Relaxed structures from a DFT study of an adlayer of OH on Si-terminated NbSi2(10-12)

They can include metastable forms and reference structures, such as a clean host or a free molecule. Learned potentials proposed many of the starting structures, and made any amorphous part.

A slab (H6Nb27O6Si60), relaxed in rev-vdW-DF2 with the first 45 atoms held:
99
Lattice="14.3393 0 0 -4.658 10.7008 0 0 0 25" pbc="T T F"
Si 10.837 1.617 6
Si 6.56 2.243 6.037
Si -0.275 5.184 6
Si 9.787 5.81 6.037
Si 2.952 8.751 6
Si -1.325 9.377 6.037
Si 13.782 0.504 6.487
Si 2.67 4.071 6.487
Si 5.897 7.638 6.487
Nb 8.364 0.541 6.881
Si 4.105 1.081 6.863
Nb 11.592 4.108 6.881
Si 7.332 4.648 6.863
Nb 0.479 7.674 6.881
Si 10.559 8.215 6.863
Nb 0.284 2.986 7.313
Nb 3.511 6.553 7.313
Nb 6.738 10.12 7.313
Nb 1.702 0.082 7.744
Nb 4.929 3.648 7.744
Nb 8.156 7.215 7.744
Si 9.119 3.031 7.763
Si -1.993 6.598 7.763
Si 1.234 10.165 7.763
Si 12.238 1.901 8.138
Si 1.126 5.468 8.138
Si 4.353 9.035 8.138
Si 6.803 2.023 8.588
Si 2.526 2.649 8.626
Si 10.03 5.59 8.588
Si 5.753 6.216 8.626
Si -1.082 9.157 8.588
Si 8.981 9.783 8.626
Si 9.748 0.911 9.076
Si -1.364 4.478 9.076
Si 1.863 8.045 9.076
Nb 4.331 0.947 9.47
Si 0.071 1.487 9.451
Nb 7.558 4.514 9.47
Si 3.298 5.054 9.451
Nb 10.785 8.081 9.47
Si 6.525 8.621 9.451
Nb 10.589 3.393 9.901
Nb -0.523 6.96 9.901
Nb 2.704 10.526 9.901
Nb 12.004 0.497 10.308
Si 5.098 3.438 10.319
Nb 0.892 4.064 10.309
Si 8.325 7.005 10.319
Nb 4.119 7.631 10.309
Si -2.787 10.572 10.319
Si 8.222 2.295 10.708
Si 11.449 5.862 10.708
Si 0.336 9.428 10.708
Si 2.718 2.435 11.228
Si 12.828 3.074 11.171
Si 5.945 6.002 11.228
Si 1.716 6.641 11.171
Si 9.172 9.569 11.228
Si 4.943 10.208 11.171
Si 5.71 1.341 11.717
Si 8.937 4.908 11.717
Si -2.175 8.475 11.717
Nb 0.293 1.404 12.01
Nb 3.52 4.97 12.01
Nb 6.747 8.538 12.01
Si 10.444 1.871 12.166
Si -0.668 5.437 12.167
Si 2.559 9.004 12.167
Nb 3.347 0.231 12.43
Nb 6.574 3.798 12.43
Nb 9.801 7.365 12.43
Nb 7.952 0.837 12.866
Nb 11.179 4.404 12.866
Nb 0.067 7.971 12.866
Si 12.252 0.197 12.956
Si 1.14 3.764 12.956
Si 4.367 7.331 12.956
Si 4.216 2.786 13.15
Si 7.443 6.353 13.15
Si -3.669 9.92 13.15
Si 8.867 3.143 13.501
Si -2.245 6.71 13.501
Si 0.982 10.277 13.501
Si 12.786 2.518 13.566
Si 1.674 6.085 13.566
Si 4.9 9.651 13.566
O 3.565 1.672 14.351
O 6.792 5.239 14.351
O 10.019 8.806 14.351
H 2.66 1.928 14.639
H 5.888 5.495 14.639
H 9.115 9.063 14.64
O 6.567 0.393 14.723
O 9.794 3.96 14.723
O -1.318 7.527 14.723
H 6.144 1.176 15.124
H 9.372 4.743 15.125
H -1.741 8.31 15.125

A slab (H6Nb27O6Si60), relaxed in rev-vdW-DF2 with the first 45 atoms held:
99
Lattice="14.3393 0 0 -4.658 10.7008 0 0 0 25" pbc="T T F"
Si 10.837 1.617 6
Si 6.56 2.243 6.037
Si -0.275 5.184 6
Si 9.787 5.81 6.037
Si 2.952 8.751 6
Si -1.325 9.377 6.037
Si 13.782 0.504 6.487
Si 2.67 4.071 6.487
Si 5.897 7.638 6.487
Nb 8.364 0.541 6.881
Si 4.105 1.081 6.863
Nb 11.592 4.108 6.881
Si 7.332 4.648 6.863
Nb 0.479 7.674 6.881
Si 10.559 8.215 6.863
Nb 0.284 2.986 7.313
Nb 3.511 6.553 7.313
Nb 6.738 10.12 7.313
Nb 1.702 0.082 7.744
Nb 4.929 3.648 7.744
Nb 8.156 7.215 7.744
Si 9.119 3.031 7.763
Si -1.993 6.598 7.763
Si 1.234 10.165 7.763
Si 12.238 1.901 8.138
Si 1.126 5.468 8.138
Si 4.353 9.035 8.138
Si 6.803 2.023 8.588
Si 2.526 2.649 8.626
Si 10.03 5.59 8.588
Si 5.753 6.216 8.626
Si -1.082 9.157 8.588
Si 8.981 9.783 8.626
Si 9.748 0.911 9.076
Si -1.364 4.478 9.076
Si 1.863 8.045 9.076
Nb 4.331 0.947 9.47
Si 0.071 1.487 9.451
Nb 7.558 4.514 9.47
Si 3.298 5.054 9.451
Nb 10.785 8.081 9.47
Si 6.525 8.621 9.451
Nb 10.589 3.393 9.901
Nb -0.523 6.96 9.901
Nb 2.704 10.526 9.901
Nb 12.002 0.497 10.311
Si 5.095 3.435 10.32
Nb 0.89 4.065 10.312
Si 8.324 7.003 10.319
Nb 4.117 7.631 10.308
Si -2.788 10.57 10.319
Si 8.219 2.294 10.706
Si 11.447 5.863 10.704
Si 0.336 9.43 10.705
Si 2.717 2.432 11.225
Si 12.829 3.078 11.175
Si 5.942 6 11.223
Si 1.716 6.646 11.173
Si 9.173 9.566 11.222
Si 4.943 10.209 11.174
Si 5.708 1.34 11.721
Si 8.932 4.91 11.741
Si -2.18 8.476 11.74
Nb 0.292 1.398 12.012
Nb 3.518 4.968 12.009
Nb 6.744 8.532 12.01
Si 10.438 1.868 12.144
Si -0.673 5.437 12.143
Si 2.556 9.008 12.162
Nb 3.347 0.229 12.426
Nb 6.567 3.797 12.43
Nb 9.796 7.364 12.428
Nb 7.953 0.838 12.869
Nb 11.186 4.399 12.864
Nb 0.072 7.965 12.86
Si 12.249 0.179 12.958
Si 1.143 3.745 12.961
Si 4.358 7.329 12.953
Si 4.206 2.785 13.151
Si 7.425 6.345 13.159
Si -3.683 9.912 13.16
Si 8.87 3.138 13.505
Si -2.241 6.7 13.507
Si 0.981 10.272 13.503
Si 12.751 2.476 13.565
Si 1.642 6.047 13.562
Si 4.89 9.64 13.566
O 3.563 1.659 14.346
O 6.742 5.227 14.329
O 9.979 8.785 14.325
H 2.659 1.904 14.642
H 5.83 5.485 14.587
H 9.071 9.037 14.601
O 6.563 0.391 14.727
O 9.779 4.001 14.714
O -1.33 7.573 14.708
H 6.135 1.175 15.121
H 10.183 3.454 15.412
H -0.928 7.04 15.418

A slab (H6Nb27O6Si60), relaxed in rev-vdW-DF2 with the first 45 atoms held:
99
Lattice="14.3393 0 0 -4.658 10.7008 0 0 0 25" pbc="T T F"
Si 10.837 1.617 6
Si 6.56 2.243 6.037
Si -0.275 5.184 6
Si 9.787 5.81 6.037
Si 2.952 8.751 6
Si -1.325 9.377 6.037
Si 13.782 0.504 6.487
Si 2.67 4.071 6.487
Si 5.897 7.638 6.487
Nb 8.364 0.541 6.881
Si 4.105 1.081 6.863
Nb 11.592 4.108 6.881
Si 7.332 4.648 6.863
Nb 0.479 7.674 6.881
Si 10.559 8.215 6.863
Nb 0.284 2.986 7.313
Nb 3.511 6.553 7.313
Nb 6.738 10.12 7.313
Nb 1.702 0.082 7.744
Nb 4.929 3.648 7.744
Nb 8.156 7.215 7.744
Si 9.119 3.031 7.763
Si -1.993 6.598 7.763
Si 1.234 10.165 7.763
Si 12.238 1.901 8.138
Si 1.126 5.468 8.138
Si 4.353 9.035 8.138
Si 6.803 2.023 8.588
Si 2.526 2.649 8.626
Si 10.03 5.59 8.588
Si 5.753 6.216 8.626
Si -1.082 9.157 8.588
Si 8.981 9.783 8.626
Si 9.748 0.911 9.076
Si -1.364 4.478 9.076
Si 1.863 8.045 9.076
Nb 4.331 0.947 9.47
Si 0.071 1.487 9.451
Nb 7.558 4.514 9.47
Si 3.298 5.054 9.451
Nb 10.785 8.081 9.47
Si 6.525 8.621 9.451
Nb 10.589 3.393 9.901
Nb -0.523 6.96 9.901
Nb 2.704 10.526 9.901
Nb 12.003 0.498 10.309
Si 5.098 3.437 10.319
Nb 0.891 4.064 10.307
Si 8.324 7.003 10.32
Nb 4.118 7.632 10.312
Si -2.789 10.571 10.32
Si 8.222 2.297 10.705
Si 11.448 5.861 10.708
Si 0.335 9.428 10.706
Si 2.718 2.434 11.224
Si 12.827 3.075 11.172
Si 5.946 6 11.226
Si 1.717 6.641 11.173
Si 9.17 9.568 11.227
Si 4.944 10.212 11.173
Si 5.705 1.343 11.738
Si 8.936 4.907 11.72
Si -2.177 8.474 11.719
Nb 0.291 1.403 12.008
Nb 3.519 4.966 12.012
Nb 6.747 8.536 12.011
Si 2.556 9.001 12.146
Si 10.444 1.872 12.163
Si -0.67 5.439 12.165
Nb 3.341 0.231 12.431
Nb 6.576 3.797 12.427
Nb 9.8 7.363 12.43
Nb 7.957 0.831 12.86
Nb 11.179 4.404 12.867
Nb 0.068 7.972 12.869
Si 12.251 0.196 12.956
Si 1.132 3.764 12.953
Si 4.373 7.314 12.96
Si 4.205 2.779 13.159
Si 7.439 6.352 13.152
Si -3.676 9.92 13.151
Si 8.868 3.137 13.502
Si -2.247 6.71 13.502
Si 0.986 10.271 13.504
Si 12.784 2.515 13.566
Si 1.666 6.078 13.567
Si 4.872 9.618 13.563
O 3.519 1.662 14.329
O 6.794 5.227 14.346
O 10.01 8.803 14.35
H 2.608 1.923 14.588
H 5.89 5.473 14.643
H 9.103 9.057 14.63
O 6.554 0.439 14.709
O 9.795 3.955 14.724
O -1.324 7.531 14.726
H 9.367 4.734 15.128
H -1.751 8.318 15.114
H 2.3 10.603 15.415

A slab (H9Nb27O9Si60), relaxed in rev-vdW-DF2 with the first 45 atoms held:
105
Lattice="14.3393 0 0 -4.658 10.7008 0 0 0 25" pbc="T T F"
Si 10.837 1.617 6
Si 6.56 2.243 6.037
Si -0.275 5.184 6
Si 9.787 5.81 6.037
Si 2.952 8.751 6
Si -1.325 9.377 6.037
Si 13.782 0.504 6.487
Si 2.67 4.071 6.487
Si 5.897 7.638 6.487
Nb 8.364 0.541 6.881
Si 4.105 1.081 6.863
Nb 11.592 4.108 6.881
Si 7.332 4.648 6.863
Nb 0.479 7.674 6.881
Si 10.559 8.215 6.863
Nb 0.284 2.986 7.313
Nb 3.511 6.553 7.313
Nb 6.738 10.12 7.313
Nb 1.702 0.082 7.744
Nb 4.929 3.648 7.744
Nb 8.156 7.215 7.744
Si 9.119 3.031 7.763
Si -1.993 6.598 7.763
Si 1.234 10.165 7.763
Si 12.238 1.901 8.138
Si 1.126 5.468 8.138
Si 4.353 9.035 8.138
Si 6.803 2.023 8.588
Si 2.526 2.649 8.626
Si 10.03 5.59 8.588
Si 5.753 6.216 8.626
Si -1.082 9.157 8.588
Si 8.981 9.783 8.626
Si 9.748 0.911 9.076
Si -1.364 4.478 9.076
Si 1.863 8.045 9.076
Nb 4.331 0.947 9.47
Si 0.071 1.487 9.451
Nb 7.558 4.514 9.47
Si 3.298 5.054 9.451
Nb 10.785 8.081 9.47
Si 6.525 8.621 9.451
Nb 10.589 3.393 9.901
Nb -0.523 6.96 9.901
Nb 2.704 10.526 9.901
Nb 11.997 0.498 10.288
Si 5.095 3.429 10.327
Nb 0.896 4.056 10.294
Si 8.326 7.005 10.329
Nb 4.119 7.63 10.303
Si -2.795 10.573 10.351
Si 8.225 2.292 10.705
Si 11.448 5.869 10.701
Si 0.324 9.444 10.706
Si 12.842 3.06 11.145
Si 1.73 6.637 11.143
Si 2.713 2.407 11.245
Si 5.934 5.993 11.223
Si 9.176 9.56 11.209
Si 4.941 10.212 11.165
Si 8.944 4.907 11.734
Si -2.204 8.496 11.728
Si 5.687 1.313 11.752
Nb 0.275 1.349 12.024
Nb 3.493 4.956 12.026
Nb 6.734 8.527 12.004
Si 2.56 8.988 12.141
Si 10.457 1.844 12.191
Si -0.664 5.393 12.177
Nb 6.587 3.789 12.427
Nb 3.346 0.22 12.539
Nb 9.79 7.37 12.458
Nb 11.211 4.384 12.813
Nb 0.089 7.935 12.788
Si 12.27 0.252 12.891
Nb 7.956 0.828 12.862
Si 1.114 3.777 12.897
Si 4.33 7.334 12.947
Si 7.414 6.334 13.137
Si 4.251 2.821 13.156
Si -3.764 9.914 13.373
Si 8.899 3.141 13.5
Si -2.221 6.69 13.489
Si 1.016 10.207 13.528
Si 4.921 9.664 13.553
Si 13.001 2.665 13.74
Si 1.724 6.134 13.725
O 3.635 1.712 14.338
O 6.78 5.223 14.347
O 9.678 8.752 14.335
H 8.725 8.99 14.406
O -2.391 10.064 14.421
H 5.871 5.464 14.633
O 6.591 0.391 14.72
H 2.733 1.897 14.673
O 9.851 3.905 14.743
O -1.266 7.552 14.713
H -1.988 9.246 14.801
H 9.453 4.707 15.132
O 13.265 2.345 15.376
O 1.788 5.952 15.407
H -0.821 7.013 15.396
H 2.381 10.555 15.399
H 2.273 5.177 15.739
H 12.648 2.825 15.955

A slab (H9Nb27O9Si60), relaxed in rev-vdW-DF2 with the first 45 atoms held:
105
Lattice="14.3393 0 0 -4.658 10.7008 0 0 0 25" pbc="T T F"
Si 10.837 1.617 6
Si 6.56 2.243 6.037
Si -0.275 5.184 6
Si 9.787 5.81 6.037
Si 2.952 8.751 6
Si -1.325 9.377 6.037
Si 13.782 0.504 6.487
Si 2.67 4.071 6.487
Si 5.897 7.638 6.487
Nb 8.364 0.541 6.881
Si 4.105 1.081 6.863
Nb 11.592 4.108 6.881
Si 7.332 4.648 6.863
Nb 0.479 7.674 6.881
Si 10.559 8.215 6.863
Nb 0.284 2.986 7.313
Nb 3.511 6.553 7.313
Nb 6.738 10.12 7.313
Nb 1.702 0.082 7.744
Nb 4.929 3.648 7.744
Nb 8.156 7.215 7.744
Si 9.119 3.031 7.763
Si -1.993 6.598 7.763
Si 1.234 10.165 7.763
Si 12.238 1.901 8.138
Si 1.126 5.468 8.138
Si 4.353 9.035 8.138
Si 6.803 2.023 8.588
Si 2.526 2.649 8.626
Si 10.03 5.59 8.588
Si 5.753 6.216 8.626
Si -1.082 9.157 8.588
Si 8.981 9.783 8.626
Si 9.748 0.911 9.076
Si -1.364 4.478 9.076
Si 1.863 8.045 9.076
Nb 4.331 0.947 9.47
Si 0.071 1.487 9.451
Nb 7.558 4.514 9.47
Si 3.298 5.054 9.451
Nb 10.785 8.081 9.47
Si 6.525 8.621 9.451
Nb 10.589 3.393 9.901
Nb -0.523 6.96 9.901
Nb 2.704 10.526 9.901
Nb 12.007 0.488 10.306
Si 5.099 3.436 10.328
Nb 0.892 4.067 10.296
Nb 4.114 7.63 10.279
Si -2.795 10.558 10.328
Si 8.321 7.013 10.355
Si 8.217 2.305 10.697
Si 11.448 5.864 10.72
Si 0.331 9.434 10.697
Si 1.724 6.64 11.144
Si 4.96 10.195 11.147
Si 2.709 2.422 11.218
Si 12.827 3.073 11.167
Si 5.946 5.992 11.204
Si 9.168 9.545 11.251
Si 8.91 4.929 11.724
Si -2.19 8.448 11.745
Si 5.707 1.337 11.76
Nb 0.281 1.393 12.009
Nb 3.498 4.956 12.001
Nb 6.723 8.483 12.038
Si 10.447 1.85 12.15
Si -0.651 5.407 12.19
Si 2.56 8.968 12.163
Nb 3.355 0.221 12.435
Nb 6.564 3.807 12.448
Nb 9.807 7.355 12.545
Nb 7.979 0.808 12.811
Nb 11.189 4.384 12.848
Nb 0.096 7.951 12.812
Si 1.162 3.818 12.905
Si 4.345 7.375 12.876
Si 12.204 0.17 12.951
Si 4.177 2.766 13.144
Si -3.624 9.957 13.145
Si 7.343 6.346 13.368
Si 8.872 3.111 13.481
Si -2.191 6.678 13.528
Si 1.023 10.241 13.515
Si 12.782 2.498 13.554
Si 1.882 6.229 13.733
Si 4.993 9.731 13.738
O 3.522 1.657 14.331
O 6.457 5.17 14.332
H 5.5 5.378 14.422
O 8.709 6.513 14.428
O 10.128 8.857 14.358
H 2.626 1.922 14.63
O 6.642 0.364 14.713
O 9.779 4.015 14.717
H 9.232 9.053 14.705
H 9.101 5.688 14.807
O -1.229 7.452 14.761
H -1.635 8.255 15.14
H 10.187 3.484 15.426
O 2.168 5.908 15.366
O 5.086 9.501 15.411
H 2.427 10.507 15.379
H 5.578 8.713 15.705
H 1.573 6.402 15.956

A slab (H9Nb27O9Si60), relaxed in rev-vdW-DF2 with the first 45 atoms held:
105
Lattice="14.3393 0 0 -4.658 10.7008 0 0 0 25" pbc="T T F"
Si 10.837 1.617 6
Si 6.56 2.243 6.037
Si -0.275 5.184 6
Si 9.787 5.81 6.037
Si 2.952 8.751 6
Si -1.325 9.377 6.037
Si 13.782 0.504 6.487
Si 2.67 4.071 6.487
Si 5.897 7.638 6.487
Nb 8.364 0.541 6.881
Si 4.105 1.081 6.863
Nb 11.592 4.108 6.881
Si 7.332 4.648 6.863
Nb 0.479 7.674 6.881
Si 10.559 8.215 6.863
Nb 0.284 2.986 7.313
Nb 3.511 6.553 7.313
Nb 6.738 10.12 7.313
Nb 1.702 0.082 7.744
Nb 4.929 3.648 7.744
Nb 8.156 7.215 7.744
Si 9.119 3.031 7.763
Si -1.993 6.598 7.763
Si 1.234 10.165 7.763
Si 12.238 1.901 8.138
Si 1.126 5.468 8.138
Si 4.353 9.035 8.138
Si 6.803 2.023 8.588
Si 2.526 2.649 8.626
Si 10.03 5.59 8.588
Si 5.753 6.216 8.626
Si -1.082 9.157 8.588
Si 8.981 9.783 8.626
Si 9.748 0.911 9.076
Si -1.364 4.478 9.076
Si 1.863 8.045 9.076
Nb 4.331 0.947 9.47
Si 0.071 1.487 9.451
Nb 7.558 4.514 9.47
Si 3.298 5.054 9.451
Nb 10.785 8.081 9.47
Si 6.525 8.621 9.451
Nb 10.589 3.393 9.901
Nb -0.523 6.96 9.901
Nb 2.704 10.526 9.901
Nb 12.007 0.487 10.304
Si 5.099 3.437 10.329
Nb 0.892 4.068 10.296
Nb 4.115 7.632 10.279
Si -2.795 10.559 10.326
Si 8.323 7.012 10.354
Si 8.217 2.303 10.701
Si 11.447 5.865 10.72
Si 0.332 9.435 10.698
Si 1.726 6.642 11.143
Si 2.707 2.424 11.22
Si 12.827 3.071 11.165
Si 5.947 5.994 11.206
Si 4.958 10.196 11.151
Si 9.17 9.545 11.251
Si 5.712 1.337 11.741
Si 8.908 4.931 11.724
Si -2.191 8.449 11.744
Nb 0.282 1.393 12.011
Nb 3.5 4.96 11.999
Nb 6.725 8.484 12.03
Si 10.447 1.848 12.153
Si -0.651 5.404 12.188
Si 2.564 8.969 12.188
Nb 3.357 0.221 12.432
Nb 6.561 3.809 12.452
Nb 9.808 7.355 12.545
Nb 7.978 0.811 12.815
Nb 11.189 4.384 12.846
Nb 0.095 7.948 12.809
Si 12.203 0.172 12.946
Si 1.165 3.82 12.905
Si 4.353 7.375 12.879
Si 4.185 2.771 13.136
Si -3.624 9.958 13.147
Si 7.341 6.356 13.377
Si 8.87 3.111 13.481
Si -2.188 6.678 13.526
Si 1.011 10.25 13.5
Si 12.788 2.506 13.554
Si 1.887 6.234 13.733
Si 5.017 9.72 13.741
O 6.464 5.176 14.339
O 3.558 1.667 14.351
O 8.715 6.519 14.423
O 10.134 8.855 14.36
H 5.515 5.401 14.464
O 6.614 0.321 14.746
H 2.666 1.928 14.666
O 9.78 4.019 14.717
H 9.245 9.041 14.726
H 9.104 5.697 14.808
O -1.228 7.451 14.758
H 6.21 1.128 15.12
H -1.634 8.253 15.14
H 10.209 3.489 15.414
O 2.177 5.898 15.361
O 5.26 9.383 15.378
H 1.644 6.448 15.96
H 4.692 9.922 15.956

A slab (H9Nb27O9Si60), relaxed in rev-vdW-DF2 with the first 45 atoms held:
105
Lattice="14.3393 0 0 -4.658 10.7008 0 0 0 25" pbc="T T F"
Si 10.837 1.617 6
Si 6.56 2.243 6.037
Si -0.275 5.184 6
Si 9.787 5.81 6.037
Si 2.952 8.751 6
Si -1.325 9.377 6.037
Si 13.782 0.504 6.487
Si 2.67 4.071 6.487
Si 5.897 7.638 6.487
Nb 8.364 0.541 6.881
Si 4.105 1.081 6.863
Nb 11.592 4.108 6.881
Si 7.332 4.648 6.863
Nb 0.479 7.674 6.881
Si 10.559 8.215 6.863
Nb 0.284 2.986 7.313
Nb 3.511 6.553 7.313
Nb 6.738 10.12 7.313
Nb 1.702 0.082 7.744
Nb 4.929 3.648 7.744
Nb 8.156 7.215 7.744
Si 9.119 3.031 7.763
Si -1.993 6.598 7.763
Si 1.234 10.165 7.763
Si 12.238 1.901 8.138
Si 1.126 5.468 8.138
Si 4.353 9.035 8.138
Si 6.803 2.023 8.588
Si 2.526 2.649 8.626
Si 10.03 5.59 8.588
Si 5.753 6.216 8.626
Si -1.082 9.157 8.588
Si 8.981 9.783 8.626
Si 9.748 0.911 9.076
Si -1.364 4.478 9.076
Si 1.863 8.045 9.076
Nb 4.331 0.947 9.47
Si 0.071 1.487 9.451
Nb 7.558 4.514 9.47
Si 3.298 5.054 9.451
Nb 10.785 8.081 9.47
Si 6.525 8.621 9.451
Nb 10.589 3.393 9.901
Nb -0.523 6.96 9.901
Nb 2.704 10.526 9.901
Nb 11.996 0.497 10.287
Si 5.095 3.428 10.327
Nb 0.897 4.058 10.297
Si 8.327 7.005 10.329
Nb 4.119 7.629 10.3
Si -2.796 10.575 10.351
Si 8.222 2.288 10.706
Si 11.449 5.87 10.699
Si 0.326 9.445 10.707
Si 12.844 3.06 11.142
Si 1.73 6.638 11.141
Si 5.935 5.994 11.22
Si 9.177 9.56 11.208
Si 4.939 10.208 11.164
Si 2.71 2.406 11.251
Si 5.692 1.309 11.732
Si 8.941 4.909 11.749
Si -2.201 8.495 11.726
Nb 0.275 1.349 12.033
Nb 3.495 4.96 12.022
Nb 6.732 8.524 12.004
Si 10.455 1.839 12.172
Si -0.662 5.394 12.176
Si 2.566 8.991 12.163
Nb 6.584 3.79 12.429
Nb 3.354 0.217 12.535
Nb 9.794 7.37 12.455
Nb 11.212 4.38 12.812
Nb 0.089 7.933 12.787
Si 12.266 0.249 12.886
Nb 7.953 0.837 12.87
Si 1.119 3.78 12.904
Si 4.329 7.344 12.943
Si 4.261 2.825 13.143
Si 7.409 6.329 13.142
Si -3.755 9.908 13.364
Si 8.909 3.139 13.509
Si -2.216 6.689 13.491
Si 1.013 10.211 13.523
Si 4.938 9.689 13.558
Si 12.97 2.672 13.739
Si 1.741 6.145 13.724
O 6.742 5.221 14.33
O 9.682 8.748 14.33
O 3.685 1.717 14.358
H 8.724 8.974 14.381
O -2.389 10.067 14.426
H 5.828 5.476 14.586
O 6.597 0.358 14.731
H 2.782 1.894 14.695
O 9.864 3.958 14.711
O -1.263 7.558 14.712
H -1.982 9.245 14.796
H 6.145 1.126 15.13
O 13.091 2.419 15.405
H 10.283 3.402 15.394
O 1.825 5.968 15.402
H -0.836 7.027 15.411
H -0.707 1.658 15.677
H 2.341 5.213 15.733

A slab (H12Nb27O12Si60), relaxed in rev-vdW-DF2 with the first 45 atoms held:
111
Lattice="14.3393 0 0 -4.658 10.7008 0 0 0 25" pbc="T T F"
Si 10.837 1.617 6
Si 6.56 2.243 6.037
Si -0.275 5.184 6
Si 9.787 5.81 6.037
Si 2.952 8.751 6
Si -1.325 9.377 6.037
Si 13.782 0.504 6.487
Si 2.67 4.071 6.487
Si 5.897 7.638 6.487
Nb 8.364 0.541 6.881
Si 4.105 1.081 6.863
Nb 11.592 4.108 6.881
Si 7.332 4.648 6.863
Nb 0.479 7.674 6.881
Si 10.559 8.215 6.863
Nb 0.284 2.986 7.313
Nb 3.511 6.553 7.313
Nb 6.738 10.12 7.313
Nb 1.702 0.082 7.744
Nb 4.929 3.648 7.744
Nb 8.156 7.215 7.744
Si 9.119 3.031 7.763
Si -1.993 6.598 7.763
Si 1.234 10.165 7.763
Si 12.238 1.901 8.138
Si 1.126 5.468 8.138
Si 4.353 9.035 8.138
Si 6.803 2.023 8.588
Si 2.526 2.649 8.626
Si 10.03 5.59 8.588
Si 5.753 6.216 8.626
Si -1.082 9.157 8.588
Si 8.981 9.783 8.626
Si 9.748 0.911 9.076
Si -1.364 4.478 9.076
Si 1.863 8.045 9.076
Nb 4.331 0.947 9.47
Si 0.071 1.487 9.451
Nb 7.558 4.514 9.47
Si 3.298 5.054 9.451
Nb 10.785 8.081 9.47
Si 6.525 8.621 9.451
Nb 10.589 3.393 9.901
Nb -0.523 6.96 9.901
Nb 2.704 10.526 9.901
Nb 12.002 0.491 10.288
Si 5.07 3.419 10.342
Nb 0.882 4.045 10.266
Si 8.304 6.98 10.339
Nb 4.108 7.606 10.281
Si -2.773 10.604 10.335
Si 8.238 2.288 10.697
Si 11.44 5.874 10.707
Si 0.33 9.427 10.714
Si 1.729 6.588 11.144
Si 4.961 10.165 11.142
Si 12.835 3.051 11.151
Si 9.194 9.579 11.211
Si 2.765 2.459 11.327
Si 5.994 6.04 11.282
Si 5.724 1.335 11.675
Si 8.97 4.886 11.664
Si -2.22 8.496 11.743
Nb 0.288 1.367 12.011
Nb 3.546 4.932 12.028
Nb 6.781 8.506 12.014
Si 2.549 8.989 12.131
Si 10.44 1.839 12.168
Si -0.684 5.417 12.151
Nb 6.635 3.785 12.399
Nb 9.773 7.383 12.445
Nb 3.41 0.217 12.489
Nb 7.973 0.803 12.848
Nb 11.217 4.368 12.834
Nb 0.073 7.932 12.841
Si 12.262 0.27 12.887
Si 1.096 3.783 12.857
Si 4.337 7.417 12.864
Si -3.653 9.976 13.318
Si 8.864 3.126 13.538
Si 1.746 6.118 13.544
Si -2.251 6.703 13.503
Si 5.085 9.778 13.556
Si 1.008 10.223 13.551
Si 12.992 2.63 13.742
O 4.597 3.759 13.713
O 7.751 7.221 13.67
Si 3.96 2.149 14.238
Si 7.137 5.611 14.237
O 9.741 8.809 14.296
H 8.028 7.808 14.415
H 4.836 4.339 14.489
O -2.373 10.117 14.574
O 6.732 0.275 14.675
O 9.937 3.815 14.698
O -1.315 7.595 14.683
H 5.075 6.434 14.819
H 1.793 2.523 14.889
H -1.642 8.508 14.899
H 2.198 0.216 15.137
H 10.239 8.518 15.083
H 6.263 1.012 15.181
H 9.482 4.55 15.207
O 5.781 5.877 15.227
O 2.673 2.391 15.304
O -0.984 2.319 15.366
O 5.116 2.053 15.52
O 8.263 5.593 15.549
H 12.83 2.86 15.982
H 4.684 2.053 16.392
H 7.806 5.545 16.406
